Relaxed structures from a DFT study of As substituting for Si at the Σ13 (510)[001] symmetric tilt grain boundary in diamond-cubic Si

They can include metastable forms and reference structures, such as a clean host or a free molecule. Learned potentials proposed many of the starting structures, and made any amorphous part.

A periodic cell (AsSi231), relaxed in r2SCAN:
232
Lattice="10.8885 0 0 5.4442 13.8801 0 0 0 31.4618" pbc="T T T"
Si 5.049 6.419 0.219
Si 10.493 6.419 0.219
Si 5.805 10.14 0.284
Si 11.249 10.139 0.284
Si 4.03 8.53 0.52
Si 9.474 8.53 0.518
Si 3.296 4.957 0.941
Si 8.741 4.957 0.941
Si 5.911 2.289 1.014
Si 11.355 2.289 1.013
Si 6.974 6.297 1.739
Si 12.419 6.297 1.739
Si 8.01 12.91 1.993
Si 13.454 12.91 1.992
Si 6.314 11.189 2.31
Si 11.759 11.188 2.309
Si 4.549 3.689 2.415
Si 9.994 3.689 2.415
Si 8.408 8.017 2.612
Si 13.852 8.016 2.615
Si 1.587 1.035 2.748
Si 7.032 1.035 2.749
Si 9.884 12.275 3.319
Si 15.326 12.276 3.32
Si 5.816 5.299 3.49
Si 11.261 5.299 3.491
Si 7.239 9.665 3.834
Si 12.684 9.666 3.836
Si 3.06 2.567 3.851
Si 8.505 2.567 3.852
Si 4.378 6.976 4.303
Si 9.823 6.979 4.298
Si 0.262 0.051 4.413
Si 5.708 0.051 4.415
Si 1.772 4.216 4.987
Si 7.216 4.218 4.986
Si 8.615 11.176 4.977
Si 14.057 11.178 4.981
Si 5.797 8.571 5.368
Si 11.242 8.569 5.369
Si 4.389 1.596 5.535
Si 9.833 1.596 5.538
Si 7.163 12.808 5.938
Si 12.606 12.811 5.947
Si 3.088 5.89 5.971
Si 8.531 5.897 5.964
Si 5.798 3.188 6.567
Si 11.242 3.188 6.569
Si 4.508 10.13 6.571
Si 9.952 10.129 6.569
Si 7.143 7.491 7.006
Si 12.588 7.488 7.008
Si 3.051 0.492 7.097
Si 8.502 0.493 7.105
Si 4.44 4.834 7.578
Si 9.882 4.841 7.568
Si 5.842 11.767 7.599
Si 11.277 11.768 7.604
Si 8.553 9.05 8.118
Si 13.996 9.049 8.117
Si 1.719 2.097 8.16
Si 7.161 2.099 8.16
Si 5.774 6.447 8.626
Si 11.219 6.444 8.629
Si 9.866 13.326 8.71
Si 15.331 13.327 8.71
Si 3.076 3.74 9.175
Si 8.521 3.75 9.161
Si 7.231 10.688 9.157
Si 12.675 10.69 9.153
Si 5.804 1.036 9.754
Si 11.262 1.044 9.767
Si 4.435 8.011 9.782
Si 9.879 8.01 9.782
Si 7.109 5.343 10.19
Si 12.553 5.338 10.197
Si 13.988 12.242 10.336
Si 8.524 12.252 10.351
Si 9.94 2.722 10.74
Si 5.889 9.643 10.747
Si 11.334 9.647 10.747
Si 4.499 2.709 10.762
Si 2.981 6.889 11.313
Si 8.429 6.887 11.314
Si 7.102 13.825 11.435
Si 12.577 13.84 11.387
Si 5.774 4.378 11.876
Si 11.225 4.364 11.879
Si 4.519 11.155 11.892
Si 9.96 11.161 11.89
Si 8.534 1.643 12.227
Si 3.074 1.638 12.251
Si 7.157 8.543 12.408
Si 12.598 8.544 12.407
Si 4.298 5.903 12.982
Si 9.75 5.901 12.981
Si 5.681 12.811 13.115
Si 11.23 12.775 13.061
Si 1.81 3.243 13.348
Si 7.271 3.259 13.299
Si 9.028 9.64 13.42
Si 14.472 9.633 13.413
Si 5.279 7.91 13.734
Si 10.723 7.913 13.735
As 4.255 0.585 14.028
Si 9.675 0.638 13.98
Si 3.174 4.66 14.724
Si 8.613 4.668 14.724
Si 6.033 2.005 14.791
Si 11.38 2.015 14.806
Si 6.723 12.289 15.216
Si 12.19 12.286 15.213
Si 8.514 10.691 15.444
Si 13.964 10.678 15.44
Si 7.758 0.517 15.505
Si 2.163 0.558 15.589
Si 5.049 3.747 16.014
Si 10.485 3.79 16.032
Si 5.826 7.465 15.951
Si 11.276 7.471 15.951
Si 6.837 5.35 16.249
Si 12.288 5.36 16.256
Si 7.585 8.925 16.669
Si 13.03 8.928 16.673
Si 4.968 11.584 16.748
Si 10.414 11.592 16.741
Si 3.907 7.588 17.472
Si 9.351 7.585 17.468
Si 8.321 0.976 17.719
Si 2.879 0.978 17.751
Si 4.574 2.695 18.045
Si 10.013 2.698 18.042
Si 6.334 10.187 18.149
Si 11.778 10.194 18.147
Si 2.474 5.868 18.346
Si 7.917 5.863 18.341
Si 9.298 12.843 18.48
Si 14.74 12.848 18.477
Si 0.999 1.616 19.062
Si 6.45 1.607 19.052
Si 5.068 8.58 19.225
Si 10.511 8.582 19.22
Si 3.646 4.221 19.568
Si 9.088 4.218 19.569
Si 7.824 11.311 19.583
Si 13.269 11.314 19.583
Si 6.507 6.902 20.03
Si 11.95 6.905 20.031
Si 10.624 13.83 20.145
Si 16.066 13.831 20.145
Si 2.276 2.71 20.72
Si 7.719 2.705 20.715
Si 9.115 9.663 20.718
Si 14.558 9.664 20.718
Si 5.091 5.311 21.102
Si 10.533 5.312 21.101
Si 6.498 12.287 21.268
Si 11.944 12.287 21.269
Si 3.729 1.072 21.68
Si 9.172 1.072 21.68
Si 7.801 7.984 21.695
Si 13.244 7.986 21.696
Si 6.379 3.751 22.305
Si 11.823 3.756 22.308
Si 5.089 10.694 22.298
Si 10.534 10.693 22.298
Si 3.745 6.392 22.739
Si 9.189 6.391 22.74
Si 7.835 13.388 22.834
Si 13.28 13.388 22.836
Si 5.059 2.112 23.342
Si 10.504 2.113 23.341
Si 6.45 9.042 23.298
Si 11.894 9.042 23.299
Si 2.337 4.832 23.853
Si 7.781 4.83 23.851
Si 9.172 11.783 23.893
Si 14.617 11.783 23.893
Si 5.115 7.436 24.356
Si 10.559 7.436 24.357
Si 1.024 0.553 24.453
Si 6.468 0.553 24.454
Si 3.66 3.193 24.889
Si 9.105 3.193 24.889
Si 7.814 10.131 24.892
Si 13.258 10.131 24.893
Si 6.454 5.873 25.512
Si 11.899 5.874 25.514
Si 5.081 12.838 25.496
Si 10.525 12.838 25.496
Si 3.781 8.539 25.922
Si 9.225 8.539 25.923
Si 2.372 1.633 26.091
Si 7.816 1.633 26.092
Si 5.003 4.239 26.477
Si 10.447 4.239 26.477
Si 6.398 11.161 26.475
Si 11.842 11.161 26.475
Si 7.907 6.993 27.045
Si 13.352 6.994 27.046
Si 3.791 0.041 27.162
Si 9.235 0.041 27.163
Si 6.375 2.728 27.624
Si 11.819 2.727 27.624
Si 5.109 9.509 27.608
Si 10.554 9.509 27.609
Si 7.798 12.241 27.97
Si 13.242 12.241 27.97
Si 3.733 5.338 28.138
Si 9.177 5.338 28.138
Si 6.583 7.977 28.71
Si 12.027 7.977 28.711
Si 5.207 1.079 28.847
Si 10.651 1.079 28.847
Si 9.065 10.632 29.046
Si 14.509 10.631 29.046
Si 1.858 4.25 29.149
Si 7.302 4.25 29.149
Si 5.606 5.971 29.467
Si 11.05 5.971 29.467
Si 6.641 13.239 29.721
Si 12.085 13.239 29.721
Si 7.704 9.23 30.446
Si 13.148 9.229 30.447
Si 4.874 11.899 30.519
Si 10.319 11.899 30.519
Si 4.141 1.592 30.941
Si 9.585 1.592 30.941
Si 2.365 3.199 31.175
Si 7.809 3.199 31.175
Si 8.566 13.361 31.241
Si 14.011 13.361 31.24

A periodic cell (AsSi231), relaxed in r2SCAN:
232
Lattice="10.8885 0 0 5.4442 13.8801 0 0 0 31.4618" pbc="T T T"
Si 5.046 6.419 0.22
Si 10.491 6.419 0.22
Si 5.802 10.139 0.285
Si 11.247 10.139 0.285
Si 4.027 8.53 0.52
Si 9.472 8.53 0.519
Si 3.294 4.957 0.942
Si 8.738 4.957 0.942
Si 5.908 2.289 1.014
Si 11.352 2.289 1.014
Si 6.972 6.297 1.74
Si 12.416 6.297 1.74
Si 8.006 12.909 1.993
Si 13.45 12.909 1.993
Si 6.31 11.188 2.311
Si 11.755 11.188 2.31
Si 4.546 3.689 2.416
Si 9.991 3.689 2.416
Si 8.405 8.017 2.614
Si 13.849 8.017 2.614
Si 1.584 1.035 2.75
Si 7.028 1.034 2.75
Si 9.88 12.275 3.32
Si 15.322 12.275 3.321
Si 5.813 5.298 3.491
Si 11.257 5.298 3.492
Si 7.237 9.665 3.836
Si 12.68 9.665 3.837
Si 3.057 2.567 3.852
Si 8.501 2.567 3.852
Si 4.375 6.978 4.3
Si 9.819 6.978 4.3
Si 0.258 0.05 4.414
Si 5.703 0.051 4.414
Si 1.768 4.217 4.987
Si 7.212 4.217 4.987
Si 8.611 11.176 4.979
Si 14.053 11.177 4.982
Si 5.794 8.569 5.369
Si 11.239 8.569 5.371
Si 4.385 1.596 5.538
Si 9.828 1.595 5.537
Si 7.159 12.809 5.941
Si 12.6 12.81 5.945
Si 3.085 5.893 5.967
Si 8.528 5.894 5.967
Si 5.796 3.187 6.569
Si 11.239 3.187 6.569
Si 4.505 10.129 6.571
Si 9.95 10.129 6.571
Si 7.14 7.489 7.009
Si 12.585 7.487 7.01
Si 3.049 0.492 7.101
Si 8.493 0.493 7.102
Si 4.437 4.838 7.572
Si 9.879 4.836 7.57
Si 5.835 11.767 7.6
Si 11.275 11.768 7.606
Si 8.55 9.049 8.119
Si 13.994 9.049 8.118
Si 1.715 2.097 8.162
Si 7.157 2.097 8.164
Si 5.773 6.444 8.629
Si 11.217 6.439 8.629
Si 9.865 13.327 8.713
Si 15.318 13.326 8.707
Si 3.075 3.746 9.166
Si 8.518 3.747 9.166
Si 7.229 10.689 9.155
Si 12.675 10.689 9.154
Si 5.804 1.037 9.763
Si 11.249 1.041 9.762
Si 4.433 8.01 9.783
Si 9.878 8.006 9.78
Si 7.106 5.339 10.197
Si 12.553 5.338 10.197
Si 13.978 12.249 10.342
Si 8.523 12.248 10.352
Si 9.936 2.718 10.749
Si 5.889 9.643 10.746
Si 11.332 9.639 10.741
Si 4.491 2.715 10.752
Si 2.98 6.888 11.316
Si 8.426 6.886 11.316
Si 7.1 13.835 11.422
Si 12.561 13.835 11.409
Si 5.778 4.367 11.884
Si 11.223 4.367 11.886
Si 4.516 11.155 11.891
Si 9.964 11.153 11.883
Si 3.08 1.633 12.243
Si 8.528 1.641 12.239
Si 7.156 8.545 12.407
Si 12.599 8.547 12.407
Si 4.304 5.903 12.981
Si 9.752 5.907 12.984
Si 5.682 12.819 13.1
Si 11.175 12.784 13.085
Si 1.827 3.249 13.33
Si 7.272 3.254 13.322
Si 9.029 9.642 13.413
Si 14.475 9.634 13.416
Si 5.281 7.911 13.734
Si 10.725 7.918 13.736
Si 4.34 0.64 13.917
Si 9.678 0.628 13.992
Si 3.181 4.664 14.723
Si 8.623 4.672 14.723
Si 6.021 1.99 14.802
Si 11.38 2.032 14.775
Si 6.713 12.26 15.201
Si 12.191 12.288 15.205
Si 8.531 10.697 15.441
Si 13.968 10.689 15.439
As 2.3 0.544 15.506
Si 7.759 0.518 15.514
Si 5.068 3.758 16.011
Si 10.499 3.79 16.038
Si 5.834 7.475 15.951
Si 11.281 7.478 15.951
Si 6.846 5.362 16.253
Si 12.298 5.368 16.253
Si 7.592 8.935 16.668
Si 13.039 8.932 16.673
Si 10.43 11.595 16.738
Si 4.971 11.59 16.759
Si 3.914 7.591 17.471
Si 9.357 7.593 17.468
Si 8.326 0.968 17.724
Si 2.881 0.962 17.774
Si 4.58 2.697 18.032
Si 10.011 2.696 18.043
Si 6.344 10.191 18.154
Si 11.788 10.194 18.153
Si 2.481 5.871 18.346
Si 7.922 5.872 18.343
Si 9.307 12.825 18.482
Si 14.741 12.844 18.489
Si 6.452 1.603 19.049
Si 0.992 1.611 19.061
Si 5.073 8.583 19.225
Si 10.518 8.584 19.223
Si 3.649 4.217 19.562
Si 9.09 4.222 19.569
Si 7.829 11.305 19.594
Si 13.273 11.309 19.592
Si 6.509 6.903 20.031
Si 11.953 6.904 20.031
Si 10.624 13.831 20.146
Si 16.067 13.825 20.152
Si 2.28 2.706 20.715
Si 7.719 2.706 20.712
Si 9.121 9.659 20.722
Si 14.564 9.662 20.722
Si 5.092 5.309 21.099
Si 10.536 5.312 21.102
Si 6.503 12.284 21.274
Si 11.942 12.285 21.271
Si 3.73 1.07 21.681
Si 9.171 1.072 21.68
Si 7.802 7.982 21.698
Si 13.247 7.984 21.697
Si 6.381 3.751 22.304
Si 11.824 3.751 22.304
Si 5.092 10.691 22.303
Si 10.536 10.691 22.303
Si 3.746 6.388 22.739
Si 9.191 6.389 22.741
Si 7.837 13.386 22.839
Si 13.278 13.387 22.836
Si 5.06 2.112 23.342
Si 10.504 2.112 23.341
Si 6.453 9.04 23.301
Si 11.897 9.04 23.301
Si 2.338 4.829 23.851
Si 7.782 4.829 23.852
Si 9.174 11.781 23.896
Si 14.616 11.782 23.894
Si 5.116 7.434 24.356
Si 10.56 7.435 24.358
Si 1.024 0.552 24.455
Si 6.468 0.552 24.456
Si 3.66 3.191 24.889
Si 9.105 3.192 24.89
Si 7.814 10.129 24.895
Si 13.259 10.13 24.895
Si 6.454 5.872 25.513
Si 11.899 5.872 25.512
Si 5.08 12.837 25.497
Si 10.525 12.837 25.498
Si 3.782 8.537 25.923
Si 9.226 8.537 25.924
Si 2.371 1.632 26.093
Si 7.816 1.632 26.093
Si 5.002 4.239 26.478
Si 10.446 4.239 26.478
Si 6.396 11.159 26.476
Si 11.842 11.159 26.477
Si 7.907 6.993 27.046
Si 13.351 6.993 27.046
Si 3.79 0.04 27.164
Si 9.234 0.04 27.164
Si 6.373 2.727 27.625
Si 11.818 2.727 27.625
Si 5.109 9.508 27.61
Si 10.553 9.508 27.61
Si 7.797 12.24 27.971
Si 13.241 12.24 27.971
Si 3.732 5.337 28.139
Si 9.176 5.337 28.139
Si 6.582 7.976 28.711
Si 12.026 7.976 28.711
Si 5.205 1.079 28.849
Si 10.649 1.079 28.848
Si 9.063 10.63 29.047
Si 14.507 10.63 29.046
Si 1.856 4.249 29.15
Si 7.3 4.249 29.15
Si 5.604 5.97 29.468
Si 11.049 5.97 29.468
Si 6.638 13.238 29.722
Si 12.083 13.238 29.722
Si 7.702 9.229 30.447
Si 13.146 9.229 30.447
Si 4.872 11.898 30.52
Si 10.316 11.898 30.52
Si 4.138 1.591 30.942
Si 9.583 1.591 30.942
Si 2.363 3.199 31.176
Si 7.807 3.199 31.176
Si 8.563 13.36 31.242
Si 14.008 13.36 31.241

A periodic cell (AsSi231), relaxed in r2SCAN:
232
Lattice="10.8885 0 0 5.4442 13.8801 0 0 0 31.4618" pbc="T T T"
Si 5.045 6.417 0.219
Si 10.489 6.417 0.219
Si 5.802 10.138 0.285
Si 11.246 10.138 0.285
Si 4.027 8.529 0.518
Si 9.471 8.529 0.518
Si 3.291 4.957 0.94
Si 8.735 4.957 0.94
Si 5.906 2.289 1.013
Si 11.351 2.289 1.014
Si 6.97 6.297 1.738
Si 12.414 6.297 1.738
Si 8.003 12.911 1.993
Si 13.447 12.911 1.994
Si 6.307 11.19 2.31
Si 11.751 11.19 2.311
Si 4.544 3.689 2.415
Si 9.988 3.69 2.415
Si 8.403 8.017 2.612
Si 13.847 8.017 2.612
Si 7.026 1.037 2.75
Si 1.581 1.037 2.75
Si 9.875 12.277 3.322
Si 15.32 12.277 3.322
Si 5.811 5.3 3.489
Si 11.255 5.3 3.489
Si 7.234 9.667 3.835
Si 12.678 9.666 3.836
Si 3.054 2.568 3.852
Si 8.498 2.569 3.852
Si 4.373 6.98 4.297
Si 9.817 6.98 4.298
Si 0.256 0.053 4.416
Si 5.7 0.053 4.415
Si 1.765 4.218 4.984
Si 7.21 4.219 4.985
Si 8.605 11.179 4.983
Si 14.048 11.179 4.982
Si 5.791 8.571 5.367
Si 11.234 8.572 5.369
Si 4.381 1.598 5.537
Si 9.825 1.598 5.538
Si 7.153 12.813 5.949
Si 12.596 12.812 5.947
Si 3.081 5.896 5.962
Si 8.527 5.896 5.964
Si 5.793 3.189 6.566
Si 11.237 3.189 6.566
Si 4.502 10.131 6.57
Si 9.945 10.132 6.572
Si 7.139 7.491 7.002
Si 12.582 7.49 7.004
Si 3.047 0.496 7.105
Si 8.49 0.494 7.103
Si 4.431 4.839 7.564
Si 9.878 4.84 7.567
Si 5.823 11.771 7.608
Si 11.268 11.772 7.609
Si 8.543 9.05 8.118
Si 13.987 9.052 8.114
Si 1.709 2.102 8.161
Si 7.154 2.1 8.16
Si 5.77 6.443 8.618
Si 11.215 6.446 8.624
Si 9.862 13.332 8.721
Si 15.308 13.332 8.718
Si 8.518 3.747 9.159
Si 3.072 3.752 9.161
Si 7.228 10.695 9.157
Si 12.669 10.69 9.156
Si 5.805 1.046 9.766
Si 11.248 1.045 9.764
Si 4.429 8.006 9.771
Si 9.872 8.01 9.778
Si 7.103 5.337 10.181
Si 12.546 5.339 10.192
Si 8.516 12.254 10.36
Si 13.957 12.254 10.354
Si 4.483 2.723 10.745
Si 9.931 2.721 10.744
Si 5.87 9.646 10.735
Si 11.323 9.645 10.741
Si 2.975 6.896 11.303
Si 8.432 6.866 11.308
Si 7.096 13.845 11.431
Si 12.539 13.842 11.432
Si 5.791 4.363 11.873
Si 11.219 4.368 11.876
Si 4.522 11.171 11.889
Si 9.957 11.158 11.891
Si 3.088 1.642 12.243
Si 8.532 1.64 12.239
Si 12.581 8.534 12.405
Si 7.198 8.569 12.358
Si 4.262 5.851 12.963
Si 9.745 5.892 12.986
Si 5.688 12.819 13.118
Si 11.127 12.809 13.113
Si 7.266 3.245 13.322
Si 1.821 3.255 13.313
Si 9.041 9.635 13.431
Si 14.409 9.691 13.404
As 5.275 7.908 13.733
Si 10.717 7.899 13.742
Si 4.248 0.641 13.995
Si 9.694 0.649 13.993
Si 3.183 4.647 14.743
Si 8.634 4.644 14.721
Si 6.008 1.979 14.792
Si 11.455 1.989 14.793
Si 6.747 12.304 15.212
Si 12.191 12.299 15.209
Si 8.529 10.706 15.442
Si 2.321 0.533 15.511
Si 7.768 0.528 15.51
Si 13.975 10.697 15.466
Si 5.083 3.741 16.024
Si 10.525 3.748 16.025
Si 5.857 7.449 15.998
Si 11.287 7.46 15.954
Si 6.867 5.33 16.251
Si 12.299 5.348 16.263
Si 7.608 8.939 16.662
Si 13.035 8.926 16.667
Si 4.991 11.602 16.749
Si 10.431 11.598 16.745
Si 3.903 7.587 17.476
Si 9.36 7.584 17.468
Si 2.883 0.971 17.726
Si 8.327 0.97 17.724
Si 4.578 2.689 18.047
Si 10.022 2.689 18.044
Si 6.346 10.193 18.146
Si 11.787 10.194 18.148
Si 7.926 5.871 18.349
Si 2.48 5.862 18.352
Si 9.305 12.845 18.481
Si 14.747 12.845 18.484
Si 1.012 1.605 19.055
Si 6.456 1.603 19.054
Si 5.081 8.581 19.221
Si 10.52 8.583 19.22
Si 3.654 4.214 19.571
Si 9.095 4.214 19.567
Si 7.836 11.31 19.586
Si 13.278 11.311 19.586
Si 6.511 6.9 20.035
Si 11.954 6.902 20.032
Si 10.63 13.827 20.147
Si 16.075 13.828 20.148
Si 2.28 2.702 20.716
Si 7.724 2.703 20.715
Si 9.122 9.66 20.719
Si 14.565 9.659 20.716
Si 5.094 5.309 21.105
Si 10.536 5.309 21.102
Si 6.504 12.282 21.269
Si 11.948 12.283 21.27
Si 3.734 1.068 21.68
Si 9.178 1.069 21.68
Si 7.806 7.983 21.698
Si 13.249 7.982 21.697
Si 6.385 3.749 22.306
Si 11.828 3.75 22.305
Si 5.094 10.689 22.299
Si 10.539 10.691 22.3
Si 3.747 6.388 22.742
Si 9.193 6.388 22.742
Si 7.839 13.385 22.835
Si 13.283 13.386 22.836
Si 5.062 2.11 23.342
Si 10.507 2.111 23.342
Si 6.454 9.039 23.3
Si 11.899 9.04 23.3
Si 2.339 4.829 23.853
Si 7.784 4.829 23.854
Si 9.176 11.78 23.894
Si 14.62 11.78 23.892
Si 5.118 7.434 24.358
Si 10.563 7.434 24.358
Si 1.027 0.55 24.453
Si 6.471 0.55 24.454
Si 3.663 3.19 24.889
Si 9.107 3.19 24.89
Si 7.816 10.129 24.894
Si 13.261 10.129 24.894
Si 6.456 5.871 25.514
Si 11.9 5.871 25.514
Si 5.083 12.836 25.496
Si 10.527 12.837 25.497
Si 3.783 8.537 25.924
Si 9.227 8.537 25.923
Si 2.373 1.631 26.092
Si 7.818 1.631 26.092
Si 5.003 4.237 26.479
Si 10.447 4.237 26.479
Si 6.398 11.159 26.476
Si 11.843 11.159 26.476
Si 7.908 6.992 27.046
Si 13.353 6.992 27.046
Si 3.791 0.039 27.163
Si 9.236 0.039 27.163
Si 6.375 2.725 27.625
Si 11.819 2.725 27.625
Si 5.11 9.508 27.609
Si 10.554 9.508 27.609
Si 7.798 12.239 27.971
Si 13.242 12.239 27.971
Si 3.733 5.335 28.139
Si 9.177 5.335 28.139
Si 6.582 7.976 28.711
Si 12.027 7.976 28.711
Si 5.206 1.077 28.848
Si 10.65 1.077 28.848
Si 9.064 10.63 29.046
Si 14.508 10.63 29.046
Si 1.857 4.248 29.15
Si 7.301 4.249 29.15
Si 5.606 5.97 29.467
Si 11.05 5.97 29.467
Si 6.639 13.237 29.722
Si 12.083 13.237 29.722
Si 7.702 9.229 30.447
Si 13.146 9.229 30.447
Si 4.872 11.898 30.521
Si 10.316 11.898 30.52
Si 4.138 1.591 30.941
Si 9.582 1.591 30.941
Si 2.361 3.196 31.175
Si 7.805 3.196 31.175
Si 8.564 13.36 31.241
Si 14.008 13.36 31.242

A periodic cell (AsSi231), relaxed in r2SCAN:
232
Lattice="10.8885 0 0 5.4442 13.8801 0 0 0 31.4618" pbc="T T T"
Si 5.045 6.419 0.22
Si 10.49 6.419 0.22
Si 5.803 10.139 0.287
Si 11.247 10.139 0.286
Si 4.028 8.53 0.519
Si 9.472 8.53 0.519
Si 3.292 4.958 0.941
Si 8.736 4.958 0.941
Si 5.907 2.29 1.015
Si 11.352 2.291 1.014
Si 6.971 6.299 1.738
Si 12.415 6.298 1.739
Si 8.003 12.913 1.995
Si 13.447 12.913 1.995
Si 6.308 11.191 2.312
Si 11.752 11.192 2.311
Si 4.545 3.691 2.416
Si 9.988 3.691 2.415
Si 8.404 8.018 2.613
Si 13.849 8.018 2.612
Si 1.582 1.039 2.75
Si 7.026 1.038 2.753
Si 9.876 12.279 3.323
Si 15.32 12.279 3.323
Si 5.812 5.301 3.49
Si 11.255 5.301 3.491
Si 7.236 9.668 3.836
Si 12.68 9.668 3.834
Si 3.056 2.57 3.853
Si 8.499 2.571 3.853
Si 4.375 6.981 4.297
Si 9.817 6.981 4.297
Si 0.257 0.056 4.416
Si 5.7 0.053 4.42
Si 1.766 4.219 4.985
Si 7.21 4.22 4.985
Si 8.605 11.182 4.984
Si 14.05 11.18 4.982
Si 5.793 8.573 5.368
Si 11.236 8.574 5.365
Si 4.383 1.6 5.539
Si 9.826 1.6 5.538
Si 7.153 12.817 5.949
Si 3.083 5.897 5.96
Si 8.527 5.898 5.963
Si 12.598 12.812 5.952
Si 5.793 3.191 6.567
Si 11.237 3.19 6.567
Si 4.506 10.135 6.569
Si 9.949 10.133 6.57
Si 7.14 7.492 7.006
Si 12.583 7.492 6.999
Si 3.047 0.5 7.106
Si 8.491 0.498 7.104
Si 4.43 4.841 7.566
Si 9.874 4.838 7.566
Si 5.826 11.774 7.609
Si 11.265 11.77 7.614
Si 13.991 9.05 8.109
Si 8.546 9.056 8.115
Si 1.708 2.105 8.165
Si 7.154 2.103 8.161
Si 5.771 6.441 8.621
Si 11.214 6.446 8.614
Si 9.863 13.335 8.723
Si 15.308 13.335 8.718
Si 3.075 3.756 9.164
Si 8.517 3.75 9.161
Si 7.228 10.695 9.154
Si 12.684 10.693 9.156
Si 5.803 1.049 9.764
Si 11.249 1.043 9.766
Si 4.44 8.022 9.768
Si 9.864 7.99 9.776
Si 7.101 5.339 10.188
Si 12.533 5.341 10.187
Si 8.517 12.253 10.356
Si 13.955 12.265 10.358
Si 4.483 2.722 10.747
Si 9.93 2.719 10.744
Si 5.89 9.647 10.742
Si 11.287 9.662 10.709
Si 3.023 6.849 11.283
Si 8.416 6.88 11.312
Si 7.095 13.84 11.433
Si 12.535 13.851 11.433
Si 5.771 4.371 11.872
Si 11.221 4.362 11.876
Si 4.52 11.171 11.874
Si 9.956 11.168 11.908
Si 3.086 1.639 12.24
Si 8.529 1.646 12.241
Si 7.15 8.541 12.402
As 12.594 8.539 12.415
Si 4.299 5.894 12.998
Si 9.735 5.879 12.969
Si 5.681 12.813 13.12
Si 11.13 12.819 13.119
Si 1.821 3.249 13.317
Si 7.26 3.256 13.316
Si 9.011 9.644 13.42
Si 14.535 9.661 13.438
Si 5.29 7.897 13.74
Si 10.654 7.891 13.769
Si 4.245 0.649 13.996
Si 9.689 0.649 13.993
Si 3.18 4.645 14.73
Si 8.627 4.652 14.725
Si 6.009 1.989 14.791
Si 11.452 1.988 14.791
Si 6.747 12.298 15.212
Si 12.187 12.305 15.214
Si 8.526 10.696 15.45
Si 2.319 0.531 15.511
Si 7.765 0.534 15.511
Si 13.959 10.699 15.451
Si 5.081 3.749 16.023
Si 10.522 3.749 16.023
Si 5.843 7.464 15.958
Si 11.298 7.46 15.963
Si 12.303 5.344 16.258
Si 6.858 5.351 16.254
Si 7.601 8.925 16.664
Si 13.049 8.923 16.667
Si 4.983 11.593 16.743
Si 10.424 11.596 16.745
Si 3.918 7.58 17.472
Si 9.361 7.586 17.469
Si 2.882 0.971 17.725
Si 8.326 0.971 17.726
Si 4.577 2.692 18.044
Si 10.022 2.691 18.045
Si 6.345 10.187 18.144
Si 11.788 10.19 18.141
Si 7.928 5.867 18.346
Si 2.482 5.866 18.35
Si 9.302 12.845 18.483
Si 14.746 12.843 18.48
Si 1.011 1.605 19.054
Si 6.454 1.605 19.055
Si 5.079 8.579 19.223
Si 10.525 8.58 19.221
Si 3.653 4.216 19.569
Si 9.097 4.216 19.568
Si 7.831 11.31 19.583
Si 13.276 11.309 19.583
Si 6.514 6.9 20.032
Si 11.957 6.9 20.034
Si 10.63 13.828 20.147
Si 16.074 13.827 20.145
Si 2.281 2.704 20.715
Si 7.725 2.704 20.715
Si 9.122 9.66 20.715
Si 14.566 9.66 20.717
Si 5.095 5.31 21.103
Si 10.538 5.31 21.104
Si 6.504 12.283 21.269
Si 11.948 12.283 21.268
Si 3.734 1.07 21.68
Si 9.178 1.069 21.678
Si 7.808 7.982 21.697
Si 13.251 7.982 21.698
Si 6.385 3.75 22.305
Si 11.829 3.75 22.305
Si 5.094 10.69 22.299
Si 10.538 10.69 22.298
Si 3.75 6.388 22.742
Si 9.193 6.388 22.742
Si 7.839 13.386 22.835
Si 13.284 13.385 22.834
Si 5.063 2.111 23.342
Si 10.507 2.111 23.341
Si 6.455 9.04 23.298
Si 11.899 9.04 23.299
Si 2.341 4.829 23.853
Si 7.784 4.829 23.853
Si 9.176 11.78 23.893
Si 14.62 11.78 23.893
Si 5.119 7.434 24.358
Si 10.563 7.434 24.358
Si 1.027 0.551 24.453
Si 6.472 0.551 24.453
Si 3.664 3.191 24.89
Si 9.108 3.191 24.889
Si 7.817 10.129 24.893
Si 13.261 10.13 24.894
Si 6.457 5.871 25.515
Si 11.901 5.871 25.514
Si 5.084 12.837 25.496
Si 10.528 12.837 25.496
Si 3.784 8.537 25.923
Si 9.228 8.537 25.923
Si 2.374 1.631 26.092
Si 7.818 1.631 26.092
Si 5.004 4.238 26.479
Si 10.449 4.238 26.479
Si 6.399 11.159 26.476
Si 11.844 11.159 26.476
Si 7.909 6.992 27.047
Si 13.354 6.993 27.047
Si 3.792 0.04 27.163
Si 9.236 0.04 27.163
Si 6.376 2.726 27.625
Si 11.82 2.726 27.625
Si 5.11 9.509 27.609
Si 10.554 9.509 27.609
Si 7.799 12.24 27.971
Si 13.243 12.24 27.971
Si 3.734 5.336 28.14
Si 9.178 5.336 28.14
Si 6.583 7.976 28.711
Si 12.028 7.976 28.711
Si 5.206 1.078 28.848
Si 10.651 1.078 28.848
Si 9.065 10.631 29.047
Si 14.509 10.631 29.047
Si 1.858 4.249 29.151
Si 7.302 4.249 29.151
Si 5.607 5.97 29.468
Si 11.051 5.97 29.468
Si 6.64 13.238 29.722
Si 12.084 13.238 29.723
Si 7.703 9.23 30.448
Si 13.147 9.23 30.448
Si 4.873 11.899 30.522
Si 10.318 11.899 30.521
Si 4.139 1.591 30.942
Si 9.583 1.592 30.942
Si 2.362 3.197 31.175
Si 7.806 3.197 31.176
Si 8.564 13.361 31.242
Si 14.009 13.361 31.242
